Relaxed structures from a DFT study of an adlayer of NO on Si/Ti-terminated C54-TiSi2(131) (axes a < b < c)

They can include metastable forms and reference structures, such as a clean host or a free molecule. Learned potentials proposed many of the starting structures, and made any amorphous part.

A slab (N10O10Si48Ti24), relaxed in rev-vdW-DF2 with the first 36 atoms held:
92
Lattice="11.2998 0 0 -0.3276 9.7828 0 0 0 25" pbc="T T F"
Ti 2.534 0.134 6.02
Si -0.004 1.211 6
Si 8.731 2.317 6.04
Ti 6.192 3.394 6.02
Si 3.653 4.472 6
Si 1.088 5.578 6.04
Ti 9.849 6.655 6.02
Si 7.311 7.733 6
Si 4.746 8.839 6.04
Si 6.667 0.95 6.575
Si 4.103 2.057 6.615
Ti 1.564 3.134 6.596
Si 10.325 4.211 6.575
Si 7.76 5.317 6.615
Ti 5.221 6.395 6.596
Si 2.682 7.472 6.575
Si 0.117 8.578 6.615
Ti 8.879 9.656 6.596
Si 4.083 0.167 8.302
Si 1.518 1.274 8.342
Ti 10.279 2.351 8.322
Si 7.74 3.428 8.302
Si 5.175 4.535 8.342
Ti 2.636 5.612 8.322
Si 0.098 6.689 8.302
Si 8.832 7.796 8.342
Ti 6.294 8.873 8.322
Si 8.189 1.013 8.918
Ti 5.651 2.09 8.898
Si 3.112 3.168 8.878
Si 0.547 4.274 8.918
Ti 9.308 5.351 8.898
Si 6.769 6.428 8.878
Si 4.204 7.535 8.918
Ti 1.666 8.612 8.898
Si 10.427 9.69 8.878
Ti 3.074 1.338 10.646
Si 0.474 2.417 10.575
Si 7.832 8.916 10.591
Si 9.187 3.528 10.697
Ti 6.723 4.618 10.702
Si 4.157 5.678 10.655
Si 1.537 6.767 10.722
Si 5.562 0.323 10.796
Ti 10.375 7.859 10.764
Si 4.589 3.298 11.028
Si 10.888 5.288 11.037
Si 7.161 2.142 11.105
Si 8.262 6.53 11.083
Si 3.223 8.613 11.082
Ti 9.664 1.082 11.205
Si 0.893 0.083 11.309
Ti 5.696 7.615 11.252
Ti 2.064 4.286 11.504
Si 1.732 1.927 12.746
Si 4.255 1.29 12.842
Si 0.818 7.91 12.813
Ti 7.322 0.237 12.902
Si 8.338 4.656 12.889
Ti 3.102 6.764 12.926
Si 6.224 5.869 13.002
Ti 10.839 3.547 13.104
N 10.382 7.584 13.056
Si 9.521 9.157 13.179
Si 8.754 2.189 13.41
Si 4.943 8.401 13.629
Si 3.713 4.088 13.711
N 4.519 2.584 13.909
Si 1.406 5.262 13.933
O 4.399 0.04 13.959
Si 7.211 7.79 13.977
N 5.186 5.028 14.149
Ti 6.311 3.248 14.158
N 1.512 1.07 14.3
N 7.336 1.429 14.411
N 10.175 2.302 14.436
N 11.098 4.972 14.462
N 3.716 7.456 14.616
Ti 9.71 6.488 14.692
Si 11.272 0.282 14.835
N 2.507 4.366 15.044
Ti 2.231 9.061 15.044
O 2.444 1.114 15.397
O 5.823 4.612 15.37
N 8.026 7.154 15.389
O 7.051 2.102 15.549
O 10.411 1.524 15.604
O 0.432 8.829 15.613
O 10.513 5.162 15.724
O 9.155 7.921 15.78
O 3.433 7.89 15.902
O 2.555 4.172 16.268

A slab (N10O10Si48Ti24), relaxed in rev-vdW-DF2 with the first 36 atoms held:
92
Lattice="11.2998 0 0 -0.3276 9.7828 0 0 0 25" pbc="T T F"
Ti 2.534 0.134 6.02
Si -0.004 1.211 6
Si 8.731 2.317 6.04
Ti 6.192 3.394 6.02
Si 3.653 4.472 6
Si 1.088 5.578 6.04
Ti 9.849 6.655 6.02
Si 7.311 7.733 6
Si 4.746 8.839 6.04
Si 6.667 0.95 6.575
Si 4.103 2.057 6.615
Ti 1.564 3.134 6.596
Si 10.325 4.211 6.575
Si 7.76 5.317 6.615
Ti 5.221 6.395 6.596
Si 2.682 7.472 6.575
Si 0.117 8.578 6.615
Ti 8.879 9.656 6.596
Si 4.083 0.167 8.302
Si 1.518 1.274 8.342
Ti 10.279 2.351 8.322
Si 7.74 3.428 8.302
Si 5.175 4.535 8.342
Ti 2.636 5.612 8.322
Si 0.098 6.689 8.302
Si 8.832 7.796 8.342
Ti 6.294 8.873 8.322
Si 8.189 1.013 8.918
Ti 5.651 2.09 8.898
Si 3.112 3.168 8.878
Si 0.547 4.274 8.918
Ti 9.308 5.351 8.898
Si 6.769 6.428 8.878
Si 4.204 7.535 8.918
Ti 1.666 8.612 8.898
Si 10.427 9.69 8.878
Si 7.779 8.925 10.513
Si 5.558 0.261 10.637
Ti 3.055 1.288 10.61
Si 0.429 2.397 10.577
Ti 6.763 4.561 10.646
Si 4.159 5.674 10.648
Si 1.592 6.709 10.607
Ti 10.411 7.81 10.592
Si 9.245 3.507 10.725
Si 7.224 2.08 11.051
Si 4.625 3.248 11.133
Si 8.286 6.541 11.131
Si 3.198 8.577 11.15
Si 10.855 5.354 11.204
Ti 5.706 7.631 11.243
Si 0.595 9.775 11.213
Ti 2.06 4.318 11.312
Ti 9.683 0.992 11.376
Si 1.843 2.226 12.607
Si 5.896 5.702 12.701
Si 9.12 8.479 12.689
Si 0.546 7.967 12.912
Si 4.23 1.662 13.021
Si 8.211 4.77 12.989
Ti 7.202 0.05 13.117
Si 4.578 9.105 13.137
Si 8.448 2.382 13.256
Ti 3.335 6.69 13.323
Si 1.047 5.713 13.36
Ti 10.713 3.608 13.452
Si 3.292 3.956 13.61
Si 7.157 7.419 13.738
Si 10.653 0.798 13.854
Ti 6.093 3.445 13.945
N 4.727 5.044 13.912
N 0.983 1.522 14.015
N 10.34 8.1 14.02
Ti 2.172 9.778 14.011
N 7.023 1.748 14.134
N 11.077 5.258 14.448
N 3.634 8.283 14.395
N 9.709 2.137 14.519
N 2.358 5.693 14.629
N 6.378 9.228 14.833
Ti 9.459 6.387 14.938
O 10.414 9.27 14.925
O 2.499 4.329 15.065
O 1.758 1.295 15.191
O 5.322 4.703 15.176
O 10.207 3.169 15.274
N 7.584 6.712 15.33
O 6.695 2.287 15.365
O 3.051 8.94 15.469
O 10.932 5.564 15.795
O 6.065 9.069 15.957
O 8.482 7.463 16.119

A slab (N10O10Si48Ti24), relaxed in rev-vdW-DF2 with the first 36 atoms held:
92
Lattice="11.2998 0 0 -0.3276 9.7828 0 0 0 25" pbc="T T F"
Ti 2.534 0.134 6.02
Si -0.004 1.211 6
Si 8.731 2.317 6.04
Ti 6.192 3.394 6.02
Si 3.653 4.472 6
Si 1.088 5.578 6.04
Ti 9.849 6.655 6.02
Si 7.311 7.733 6
Si 4.746 8.839 6.04
Si 6.667 0.95 6.575
Si 4.103 2.057 6.615
Ti 1.564 3.134 6.596
Si 10.325 4.211 6.575
Si 7.76 5.317 6.615
Ti 5.221 6.395 6.596
Si 2.682 7.472 6.575
Si 0.117 8.578 6.615
Ti 8.879 9.656 6.596
Si 4.083 0.167 8.302
Si 1.518 1.274 8.342
Ti 10.279 2.351 8.322
Si 7.74 3.428 8.302
Si 5.175 4.535 8.342
Ti 2.636 5.612 8.322
Si 0.098 6.689 8.302
Si 8.832 7.796 8.342
Ti 6.294 8.873 8.322
Si 8.189 1.013 8.918
Ti 5.651 2.09 8.898
Si 3.112 3.168 8.878
Si 0.547 4.274 8.918
Ti 9.308 5.351 8.898
Si 6.769 6.428 8.878
Si 4.204 7.535 8.918
Ti 1.666 8.612 8.898
Si 10.427 9.69 8.878
Si 7.768 8.922 10.498
Ti 3.041 1.28 10.619
Si 0.45 2.385 10.575
Si 4.228 5.655 10.608
Si 1.63 6.724 10.611
Ti 10.394 7.807 10.582
Si 5.524 0.285 10.671
Ti 6.786 4.588 10.666
Si 9.251 3.503 10.774
Si 7.173 2.102 11.048
Si 4.63 3.248 11.108
Si 3.219 8.592 11.135
Si 10.897 5.353 11.224
Si 8.289 6.559 11.182
Si 0.609 9.744 11.239
Ti 2.103 4.33 11.266
Ti 5.691 7.639 11.311
Ti 9.7 0.968 11.355
Si 1.872 2.295 12.609
Si 8.97 8.504 12.711
Ti 7.103 0.268 12.905
Si 4.37 1.45 12.903
Si 6.128 5.747 12.856
Si 0.4 7.928 12.881
Si 8.307 4.665 13.01
Ti 3.428 6.511 13.088
Si 8.492 2.281 13.261
Si 1.032 5.735 13.372
Ti 10.767 3.561 13.507
Si 4.614 8.862 13.452
Si 3.489 3.817 13.565
Si 10.667 0.785 13.818
Ti 6.152 3.241 13.816
Ti 2.403 0.011 13.922
N 4.913 4.911 13.885
N 0.954 1.608 13.996
N 10.227 8.081 14.008
Si 7.027 7.564 14.116
N 3.113 8.126 14.148
N 7.043 1.342 14.399
N 2.489 5.51 14.433
N 9.704 2.087 14.549
N -0.117 5.16 14.535
N 5.651 8.489 14.918
O 10.408 9.253 14.89
O 2.627 4.219 14.99
Ti 9.58 6.314 15.004
O 5.479 4.486 15.133
O 1.737 1.319 15.154
O 10.187 3.116 15.308
O 2.528 8.55 15.318
O 6.79 2.169 15.374
N 7.778 6.732 15.495
O 11.059 5.501 15.874
O 5.628 8.896 16.088
O 8.744 7.372 16.289

A slab (N12O12Si48Ti24), relaxed in rev-vdW-DF2 with the first 36 atoms held:
96
Lattice="11.2998 0 0 -0.3276 9.7828 0 0 0 25" pbc="T T F"
Ti 2.534 0.134 6.02
Si -0.004 1.211 6
Si 8.731 2.317 6.04
Ti 6.192 3.394 6.02
Si 3.653 4.472 6
Si 1.088 5.578 6.04
Ti 9.849 6.655 6.02
Si 7.311 7.733 6
Si 4.746 8.839 6.04
Si 6.667 0.95 6.575
Si 4.103 2.057 6.615
Ti 1.564 3.134 6.596
Si 10.325 4.211 6.575
Si 7.76 5.317 6.615
Ti 5.221 6.395 6.596
Si 2.682 7.472 6.575
Si 0.117 8.578 6.615
Ti 8.879 9.656 6.596
Si 4.083 0.167 8.302
Si 1.518 1.274 8.342
Ti 10.279 2.351 8.322
Si 7.74 3.428 8.302
Si 5.175 4.535 8.342
Ti 2.636 5.612 8.322
Si 0.098 6.689 8.302
Si 8.832 7.796 8.342
Ti 6.294 8.873 8.322
Si 8.189 1.013 8.918
Ti 5.651 2.09 8.898
Si 3.112 3.168 8.878
Si 0.547 4.274 8.918
Ti 9.308 5.351 8.898
Si 6.769 6.428 8.878
Si 4.204 7.535 8.918
Ti 1.666 8.612 8.898
Si 10.427 9.69 8.878
Si 5.56 0.198 10.636
Si 0.473 2.476 10.603
Si 9.218 3.459 10.636
Si 4.131 5.736 10.602
Si 1.576 6.719 10.635
Si 7.789 8.997 10.602
Ti 3.103 1.363 10.714
Ti 6.761 4.623 10.714
Ti 10.418 7.884 10.714
Si 0.935 0.124 10.984
Si 4.593 3.384 10.986
Si 8.25 6.645 10.986
Si 7.157 2.119 11.195
Si 10.815 5.379 11.194
Si 3.172 8.641 11.195
Ti 9.728 1.052 11.337
Ti 2.086 4.312 11.338
Ti 5.743 7.573 11.337
Si 4.759 1.522 12.684
Si 8.417 4.782 12.684
Si 0.776 8.044 12.682
Si 1.851 2.328 12.86
Si 5.507 5.588 12.858
Si 9.166 8.849 12.859
Ti 6.987 0.259 13.058
Ti 10.645 3.52 13.058
Ti 3.002 6.781 13.057
Si 11.252 0.939 13.497
Si 3.608 4.201 13.502
Si 7.266 7.46 13.496
Si 8.859 1.669 13.649
Si 1.215 4.933 13.647
Si 4.874 8.192 13.648
Ti 2.807 0.075 13.827
Ti 6.464 3.336 13.828
Ti 10.122 6.598 13.824
N 4.863 0.141 13.877
N 8.52 3.401 13.877
N 0.878 6.665 13.876
N 4.513 2.759 13.987
N 8.171 6.02 13.986
N 0.529 9.281 13.985
N 7.336 0.675 14.855
N 10.159 1.288 14.888
N 10.99 3.938 14.856
N 2.511 4.551 14.889
N 3.352 7.197 14.855
N 6.174 7.811 14.887
O 4.186 0.303 15.132
O 7.844 3.564 15.133
O 0.2 6.829 15.13
O 5.241 2.853 15.182
O 8.9 6.12 15.181
O 1.256 9.375 15.181
O 7.437 0.707 16.033
O 11.09 3.972 16.033
O 3.453 7.23 16.032
O 10.26 1.41 16.119
O 2.607 4.676 16.12
O 6.275 7.934 16.118

A slab (N12O12Si48Ti24), relaxed in rev-vdW-DF2 with the first 36 atoms held:
96
Lattice="11.2998 0 0 -0.3276 9.7828 0 0 0 25" pbc="T T F"
Ti 2.534 0.134 6.02
Si -0.004 1.211 6
Si 8.731 2.317 6.04
Ti 6.192 3.394 6.02
Si 3.653 4.472 6
Si 1.088 5.578 6.04
Ti 9.849 6.655 6.02
Si 7.311 7.733 6
Si 4.746 8.839 6.04
Si 6.667 0.95 6.575
Si 4.103 2.057 6.615
Ti 1.564 3.134 6.596
Si 10.325 4.211 6.575
Si 7.76 5.317 6.615
Ti 5.221 6.395 6.596
Si 2.682 7.472 6.575
Si 0.117 8.578 6.615
Ti 8.879 9.656 6.596
Si 4.083 0.167 8.302
Si 1.518 1.274 8.342
Ti 10.279 2.351 8.322
Si 7.74 3.428 8.302
Si 5.175 4.535 8.342
Ti 2.636 5.612 8.322
Si 0.098 6.689 8.302
Si 8.832 7.796 8.342
Ti 6.294 8.873 8.322
Si 8.189 1.013 8.918
Ti 5.651 2.09 8.898
Si 3.112 3.168 8.878
Si 0.547 4.274 8.918
Ti 9.308 5.351 8.898
Si 6.769 6.428 8.878
Si 4.204 7.535 8.918
Ti 1.666 8.612 8.898
Si 10.427 9.69 8.878
Si 0.454 2.483 10.591
Si 9.211 3.451 10.64
Si 4.132 5.73 10.598
Si 1.592 6.725 10.631
Si 7.777 9.011 10.621
Si 5.531 0.212 10.653
Ti 6.773 4.608 10.702
Ti 10.429 7.88 10.696
Ti 3.079 1.378 10.777
Si 8.261 6.646 10.947
Si 0.915 0.13 10.982
Si 4.593 3.386 10.984
Si 7.137 2.098 11.217
Si 10.82 5.372 11.201
Si 3.144 8.654 11.222
Ti 2.086 4.316 11.32
Ti 5.738 7.578 11.276
Ti 9.726 1.049 11.35
Si 4.762 1.537 12.725
Si 8.457 4.802 12.671
Si 0.785 8.066 12.687
Si 5.557 5.594 12.819
Si 1.805 2.358 12.891
Si 9.229 8.844 12.856
Ti 7.03 0.16 13.087
Ti 10.656 3.504 13.086
Ti 3.088 6.79 13.072
Si 7.383 7.428 13.314
Si 3.651 4.247 13.448
Si 11.2 0.89 13.555
Si 1.256 4.951 13.629
Si 4.92 8.24 13.627
Si 8.769 1.706 13.692
Ti 10.139 6.603 13.828
N 4.913 0.186 13.914
Ti 6.542 3.344 13.859
N 8.585 3.461 13.874
N 0.904 6.675 13.855
Ti 2.852 0.045 14.042
N 4.582 2.826 13.966
N 8.18 6.015 13.99
N 0.547 9.251 14.034
N 6.472 8.327 14.532
N 2.182 1.83 14.616
N 2.61 4.707 14.841
N 3.469 7.27 14.841
N 10.061 1.236 14.941
N 10.987 3.93 14.893
O 6.966 9.521 15.027
O 0.227 6.769 15.119
O 4.353 0.28 15.231
O 5.282 2.901 15.185
O 7.928 3.573 15.162
O 8.899 6.163 15.184
O 1.228 9.13 15.245
O 1.9 2.277 15.719
O 3.621 7.287 16.023
O 11.012 4.035 16.063
O 2.744 4.886 16.065
O 10.152 1.349 16.163

A slab (N15O15Si48Ti24), relaxed in rev-vdW-DF2 with the first 36 atoms held:
102
Lattice="11.2998 0 0 -0.3276 9.7828 0 0 0 25" pbc="T T F"
Ti 2.534 0.134 6.02
Si -0.004 1.211 6
Si 8.731 2.317 6.04
Ti 6.192 3.394 6.02
Si 3.653 4.472 6
Si 1.088 5.578 6.04
Ti 9.849 6.655 6.02
Si 7.311 7.733 6
Si 4.746 8.839 6.04
Si 6.667 0.95 6.575
Si 4.103 2.057 6.615
Ti 1.564 3.134 6.596
Si 10.325 4.211 6.575
Si 7.76 5.317 6.615
Ti 5.221 6.395 6.596
Si 2.682 7.472 6.575
Si 0.117 8.578 6.615
Ti 8.879 9.656 6.596
Si 4.083 0.167 8.302
Si 1.518 1.274 8.342
Ti 10.279 2.351 8.322
Si 7.74 3.428 8.302
Si 5.175 4.535 8.342
Ti 2.636 5.612 8.322
Si 0.098 6.689 8.302
Si 8.832 7.796 8.342
Ti 6.294 8.873 8.322
Si 8.189 1.013 8.918
Ti 5.651 2.09 8.898
Si 3.112 3.168 8.878
Si 0.547 4.274 8.918
Ti 9.308 5.351 8.898
Si 6.769 6.428 8.878
Si 4.204 7.535 8.918
Ti 1.666 8.612 8.898
Si 10.427 9.69 8.878
Si 5.562 0.197 10.635
Si 0.465 2.476 10.603
Si 9.219 3.458 10.635
Si 4.123 5.737 10.603
Si 1.577 6.719 10.635
Si 7.78 8.998 10.603
Ti 3.098 1.357 10.711
Ti 6.756 4.618 10.711
Ti 10.413 7.879 10.711
Si 0.926 0.121 10.981
Si 4.583 3.382 10.981
Si 8.241 6.643 10.981
Si 7.158 2.123 11.201
Si 10.815 5.383 11.201
Si 3.173 8.644 11.201
Ti 9.716 1.049 11.345
Ti 2.074 4.31 11.345
Ti 5.731 7.571 11.345
Si 4.742 1.511 12.677
Si 8.399 4.772 12.677
Si 0.757 8.033 12.677
Si 1.863 2.319 12.877
Si 5.521 5.58 12.877
Si 9.177 8.841 12.877
Ti 6.994 0.275 13.068
Ti 10.651 3.536 13.068
Ti 3.009 6.796 13.069
Si -0.018 0.954 13.446
Si 3.64 4.215 13.446
Si 7.297 7.476 13.447
Si 8.889 1.66 13.69
Si 1.247 4.921 13.691
Si 4.904 8.182 13.691
Ti 2.81 0.061 13.807
Ti 6.467 3.321 13.807
Ti 10.125 6.582 13.807
N 4.865 0.138 13.884
N 8.523 3.398 13.884
N 0.881 6.659 13.884
N 4.514 2.761 13.977
N 8.171 6.022 13.977
N 0.528 9.283 13.977
N 7.339 0.825 14.818
N 10.996 4.086 14.818
N 3.353 7.348 14.818
N 10.247 1.367 14.864
N 2.606 4.628 14.864
N 6.262 7.889 14.864
O 4.18 0.341 15.123
O 7.838 3.602 15.123
O 0.195 6.863 15.123
O 5.229 2.844 15.179
O 8.887 6.104 15.179
O 1.244 9.366 15.179
N 1.709 2.132 15.823
N 5.371 5.391 15.822
N 9.025 8.652 15.823
O 7.441 0.889 16.011
O 11.098 4.149 16.011
O 3.455 7.412 16.012
O 10.465 1.562 16.097
O 2.824 4.823 16.097
O 6.479 8.084 16.097
O 2.43 2.338 16.666
O 6.092 5.597 16.664
O 9.746 8.859 16.666

A slab (N15O15Si48Ti24), relaxed in rev-vdW-DF2 with the first 36 atoms held:
102
Lattice="11.2998 0 0 -0.3276 9.7828 0 0 0 25" pbc="T T F"
Ti 2.534 0.134 6.02
Si -0.004 1.211 6
Si 8.731 2.317 6.04
Ti 6.192 3.394 6.02
Si 3.653 4.472 6
Si 1.088 5.578 6.04
Ti 9.849 6.655 6.02
Si 7.311 7.733 6
Si 4.746 8.839 6.04
Si 6.667 0.95 6.575
Si 4.103 2.057 6.615
Ti 1.564 3.134 6.596
Si 10.325 4.211 6.575
Si 7.76 5.317 6.615
Ti 5.221 6.395 6.596
Si 2.682 7.472 6.575
Si 0.117 8.578 6.615
Ti 8.879 9.656 6.596
Si 4.083 0.167 8.302
Si 1.518 1.274 8.342
Ti 10.279 2.351 8.322
Si 7.74 3.428 8.302
Si 5.175 4.535 8.342
Ti 2.636 5.612 8.322
Si 0.098 6.689 8.302
Si 8.832 7.796 8.342
Ti 6.294 8.873 8.322
Si 8.189 1.013 8.918
Ti 5.651 2.09 8.898
Si 3.112 3.168 8.878
Si 0.547 4.274 8.918
Ti 9.308 5.351 8.898
Si 6.769 6.428 8.878
Si 4.204 7.535 8.918
Ti 1.666 8.612 8.898
Si 10.427 9.69 8.878
Si 0.539 2.335 10.503
Si 4.161 5.735 10.606
Ti 10.414 7.784 10.592
Si 7.714 9.01 10.589
Si 5.515 0.252 10.745
Ti 3.07 1.363 10.694
Si 9.179 3.506 10.671
Si 1.599 6.748 10.71
Ti 6.729 4.634 10.76
Si 4.598 3.336 11.005
Si 10.882 5.278 11.079
Si 8.223 6.648 11.059
Si 0.665 9.741 11.13
Ti 9.754 1.09 11.245
Si 7.137 2.161 11.201
Ti 2.072 4.284 11.161
Si 3.139 8.626 11.266
Ti 5.721 7.603 11.533
Si 9.27 8.749 12.501
Si 1.681 2.207 12.737
Si 8.539 4.974 12.826
Si 4.47 1.416 12.887
Si 0.314 7.186 12.875
Ti 7.111 0.349 12.994
Si 5.384 5.526 12.99
Ti 3.024 6.728 13.11
Si 11.188 0.624 13.376
Ti 10.857 3.837 13.359
Si 3.252 4.171 13.391
Si 8.967 1.89 13.453
Ti 6.442 3.172 13.751
Si 7.084 7.392 13.765
Si 4.713 8.463 13.822
Ti 1.886 9.433 13.77
N 4.335 2.867 13.947
N 8.57 3.546 13.937
N 8.242 8.724 13.937
N 11.077 5.912 13.983
N -0.118 8.635 13.986
N 4.222 0.21 14.17
N 8.278 6.143 14.175
N 2.267 5.024 14.513
N 10.166 1.355 14.72
N 6.942 0.9 14.784
N 5.365 5.804 14.849
N 3.089 7.465 14.836
O 3.247 0.441 15.146
O 5.112 2.927 15.106
O 7.722 3.534 15.098
N 5.926 7.92 15.089
O 0.648 8.94 15.183
Ti 9.943 7.074 15.296
O 8.804 8.638 15.252
N -0.1 3.689 15.376
Si 0.725 5.358 15.414
O 8.579 5.839 15.526
O 6.933 0.962 15.955
O 10.141 1.358 15.967
N 1.825 2.704 15.963
O 2.293 5.093 16.03
O 5.27 5.49 15.98
O 3.164 7.61 16.023
O 5.997 8.026 16.323
O 10.615 3.337 16.425
O -0.084 6.341 16.458
O 1.444 2.236 16.914

A slab (N15O15Si48Ti24), relaxed in rev-vdW-DF2 with the first 36 atoms held:
102
Lattice="11.2998 0 0 -0.3276 9.7828 0 0 0 25" pbc="T T F"
Ti 2.534 0.134 6.02
Si -0.004 1.211 6
Si 8.731 2.317 6.04
Ti 6.192 3.394 6.02
Si 3.653 4.472 6
Si 1.088 5.578 6.04
Ti 9.849 6.655 6.02
Si 7.311 7.733 6
Si 4.746 8.839 6.04
Si 6.667 0.95 6.575
Si 4.103 2.057 6.615
Ti 1.564 3.134 6.596
Si 10.325 4.211 6.575
Si 7.76 5.317 6.615
Ti 5.221 6.395 6.596
Si 2.682 7.472 6.575
Si 0.117 8.578 6.615
Ti 8.879 9.656 6.596
Si 4.083 0.167 8.302
Si 1.518 1.274 8.342
Ti 10.279 2.351 8.322
Si 7.74 3.428 8.302
Si 5.175 4.535 8.342
Ti 2.636 5.612 8.322
Si 0.098 6.689 8.302
Si 8.832 7.796 8.342
Ti 6.294 8.873 8.322
Si 8.189 1.013 8.918
Ti 5.651 2.09 8.898
Si 3.112 3.168 8.878
Si 0.547 4.274 8.918
Ti 9.308 5.351 8.898
Si 6.769 6.428 8.878
Si 4.204 7.535 8.918
Ti 1.666 8.612 8.898
Si 10.427 9.69 8.878
Si 0.46 2.43 10.56
Si 4.138 5.728 10.622
Si 1.594 6.667 10.593
Si 7.763 9.011 10.58
Si 5.548 0.238 10.677
Ti 3.089 1.342 10.688
Si 9.213 3.491 10.659
Ti 6.744 4.642 10.741
Ti 10.41 7.866 10.72
Si 0.945 0.075 11.016
Si 4.58 3.364 10.975
Si 8.237 6.652 10.96
Si 7.152 2.139 11.195
Si 10.814 5.379 11.239
Si 3.191 8.621 11.182
Ti 9.706 1.077 11.296
Ti 2.032 4.253 11.349
Ti 5.739 7.6 11.364
Si 0.843 7.86 12.618
Si 4.583 1.564 12.745
Si 8.434 4.869 12.721
Si 9.092 8.918 12.793
Si 1.821 2.201 12.886
Si 5.616 5.645 12.964
Ti 6.933 0.351 13.148
Ti 10.677 3.551 13.095
Si 3.696 4.338 13.202
Ti 3.077 6.805 13.156
Si 11.249 0.798 13.395
Si 7.311 7.538 13.47
Si 8.886 1.724 13.622
Ti 6.426 3.321 13.75
Si 4.892 8.29 13.681
Ti 2.337 9.691 13.742
N 4.72 0.204 13.916
N 8.497 3.457 13.858
N 0.979 6.468 13.939
Ti 10.224 6.76 13.886
N 4.394 2.899 13.988
Si 1.44 4.718 13.974
N 8.267 6.152 14
N 0.337 9.017 13.975
N 1.721 2.931 14.724
N 7.288 1.064 14.827
N 10.203 1.278 14.805
N 6.312 8.198 14.758
N 10.81 4.031 14.916
N 3.432 7.407 14.901
O 3.94 0.418 15.093
O 7.785 3.709 15.063
O 1.094 9.284 15.126
O 5.146 3.022 15.157
O 8.966 6.27 15.224
O 0.338 6.755 15.183
N 5.485 5.458 15.477
N 2.33 5.112 15.604
O 1.848 2.529 15.848
O 7.442 1.167 16.017
O 10.345 1.358 16.044
O 10.804 4.026 16.099
O 3.574 7.618 16.073
O 6.421 8.302 16.097
O 6.302 5.624 16.256
N 8.106 8.666 16.543
O 2.694 4.538 16.56
O 8.213 8.562 17.663

A slab (N15O15Si48Ti24), relaxed in rev-vdW-DF2 with the first 36 atoms held:
102
Lattice="11.2998 0 0 -0.3276 9.7828 0 0 0 25" pbc="T T F"
Ti 2.534 0.134 6.02
Si -0.004 1.211 6
Si 8.731 2.317 6.04
Ti 6.192 3.394 6.02
Si 3.653 4.472 6
Si 1.088 5.578 6.04
Ti 9.849 6.655 6.02
Si 7.311 7.733 6
Si 4.746 8.839 6.04
Si 6.667 0.95 6.575
Si 4.103 2.057 6.615
Ti 1.564 3.134 6.596
Si 10.325 4.211 6.575
Si 7.76 5.317 6.615
Ti 5.221 6.395 6.596
Si 2.682 7.472 6.575
Si 0.117 8.578 6.615
Ti 8.879 9.656 6.596
Si 4.083 0.167 8.302
Si 1.518 1.274 8.342
Ti 10.279 2.351 8.322
Si 7.74 3.428 8.302
Si 5.175 4.535 8.342
Ti 2.636 5.612 8.322
Si 0.098 6.689 8.302
Si 8.832 7.796 8.342
Ti 6.294 8.873 8.322
Si 8.189 1.013 8.918
Ti 5.651 2.09 8.898
Si 3.112 3.168 8.878
Si 0.547 4.274 8.918
Ti 9.308 5.351 8.898
Si 6.769 6.428 8.878
Si 4.204 7.535 8.918
Ti 1.666 8.612 8.898
Si 10.427 9.69 8.878
Si 0.438 2.48 10.52
Si 5.601 0.177 10.591
Si 4.19 5.629 10.579
Si 1.564 6.722 10.619
Si 7.814 8.957 10.612
Ti 3.105 1.315 10.656
Si 9.193 3.506 10.691
Ti 6.754 4.613 10.694
Ti 10.402 7.888 10.715
Si 0.927 0.115 11.017
Si 8.255 6.6 11.024
Si 7.157 2.107 11.188
Si 4.665 3.251 11.155
Si 10.8 5.41 11.187
Si 3.155 8.594 11.209
Ti 2.099 4.316 11.25
Ti 9.726 1.078 11.356
Ti 5.683 7.54 11.416
Si 1.751 2.271 12.616
Si 4.518 1.06 12.829
Si 8.24 4.743 12.827
Si 1.057 8.262 12.767
Ti 7.07 0.253 12.95
Ti 10.748 3.521 12.933
Si 9.236 8.888 12.923
Si 5.484 5.414 12.965
Ti 3.156 6.701 13.089
Si 3.558 3.864 13.44
Si 0.003 0.904 13.531
Si 1.253 5.013 13.506
Si 7.157 7.55 13.49
Si 8.858 1.78 13.73
Ti 10.168 6.573 13.742
Si 4.627 8.656 13.734
Ti 6.163 2.991 13.754
N 0.944 6.767 13.804
N 8.197 3.411 14.015
N 8.134 6.14 13.994
N 0.947 9.528 14.048
N 4.066 2.24 14.223
N 7.283 0.926 14.685
N 10.883 4.024 14.738
N 2.453 4.467 14.773
N 5.444 5.925 14.83
N 6.082 8.193 14.798
N 10.204 1.348 14.908
O 0.223 6.866 15.047
N 3.37 6.893 14.97
O 7.348 3.654 15.112
O 8.941 6.234 15.144
Ti 3.004 0.482 15.222
O 5.029 2.66 15.222
O 1.085 9.307 15.454
O 7.409 0.993 15.911
O 10.946 4.088 15.918
O 2.495 4.475 16.018
O 5.537 5.629 15.959
O 10.358 1.536 16.132
O 3.334 6.865 16.142
O 6.212 8.335 16.073
N 8.045 8.863 16.567
N 2.752 1.606 16.734
N 3.696 9.76 16.711
O 8.131 8.837 17.688
O 2.731 2.075 17.795
O 4.156 9.577 17.77
